Relaxed crystal structures

Mg2NiO3 (C2/m), relaxed in r2SCAN+U:
{"group": "C2/m", "cell": {"a": 5.144, "b": 8.91, "c": 5.127, "beta": 109.53}, "sites": [["Mg", "2a", 0, 0, 0], ["Mg", "2d", 0, 0.5, 0.5], ["Mg", "4g", 0, 0.3317, 0], ["Ni", "4h", 0, 0.1664, 0.5], ["O", "4i", 0.2524, 0, 0.7525], ["O", "8j", 0.25, 0.3341, 0.7524]]}

MgNi2O4 (I41/amd), relaxed in r2SCAN+U:
{"group": "I4_1/amd", "origin": 2, "cell": {"a": 5.611, "c": 8.863}, "sites": [["Mg", "4a", 0, 0.75, 0.125], ["Ni", "8d", 0, 0, 0.5], ["O", "16h", 0, 0.4752, 0.2615]]}

MgNi2O4 (Imma), relaxed in r2SCANh:
{"group": "Imma", "cell": {"a": 5.683, "b": 8.191, "c": 5.9}, "sites": [["Mg", "4a", 0, 0, 0], ["Ni", "4b", 0, 0, 0.5], ["Ni", "4c", 0.25, 0.25, 0.25], ["O", "4e", 0, 0.25, 0.0426], ["O", "4e", 0, 0.25, 0.4557], ["O", "8g", 0.25, 0.0233, 0.25]]}

MgNi2O4 (P2/m), relaxed in r2SCAN+U:
{"group": "P2/m", "cell": {"a": 5.058, "b": 2.867, "c": 5.078, "beta": 108.64}, "sites": [["Ni", "1a", 0, 0, 0], ["Ni", "1e", 0.5, 0.5, 0], ["Mg", "1f", 0, 0.5, 0.5], ["O", "2n", 0.2087, 0.5, 0.2057], ["O", "2m", 0.2252, 0, 0.7711]]}

MgNi2O4 (Imma), relaxed in r2SCAN+U:
{"group": "Imma", "cell": {"a": 5.709, "b": 5.947, "c": 8.228}, "sites": [["Mg", "4a", 0, 0, 0], ["Ni", "4b", 0, 0, 0.5], ["Ni", "4c", 0.25, 0.25, 0.25], ["O", "8h", 0, 0.0434, 0.2508], ["O", "8i", 0.2496, 0.25, 0.0227]]}
